Relaxed structures from a DFT study of gaseous ReI5; name: rhenium pentaiodide

They can include metastable forms and fragments. An ion may have rearranged or come apart. Learned potentials proposed many of the starting structures.

The neutral form of ReI5 (5 I and 1 Re atoms, triplet), relaxed in ωB97X-D3(BJ):
6
pbc="F F F"
Re 0 0 0
I -0.139 -1.37 -2.207
I -2.044 -1.202 0.875
I 2.306 -0.941 0.439
I -0.263 2.144 -1.313
I 0.14 1.37 2.207

The cation of ReI5 (5 I and 1 Re atoms, charge +1, quartet), relaxed in ωB97X-D3(BJ):
6
pbc="F F F"
Re 0.141 0.083 -0.089
I 0.306 -1.195 -2.212
I -2.373 -0.835 0.358
I 2.59 0.619 0.197
I -0.694 2.395 -0.446
I 0.03 -1.068 2.193

The anion of ReI5 (5 I and 1 Re atoms, charge -1, quartet), relaxed in ωB97X-D3(BJ):
6
pbc="F F F"
Re 0.114 0.088 -0.067
I 0.172 -1.068 -2.434
I -1.712 -1.325 1.012
I 2.204 -1.36 0.624
I -1.405 1.978 -1.097
I 0.627 1.687 1.962
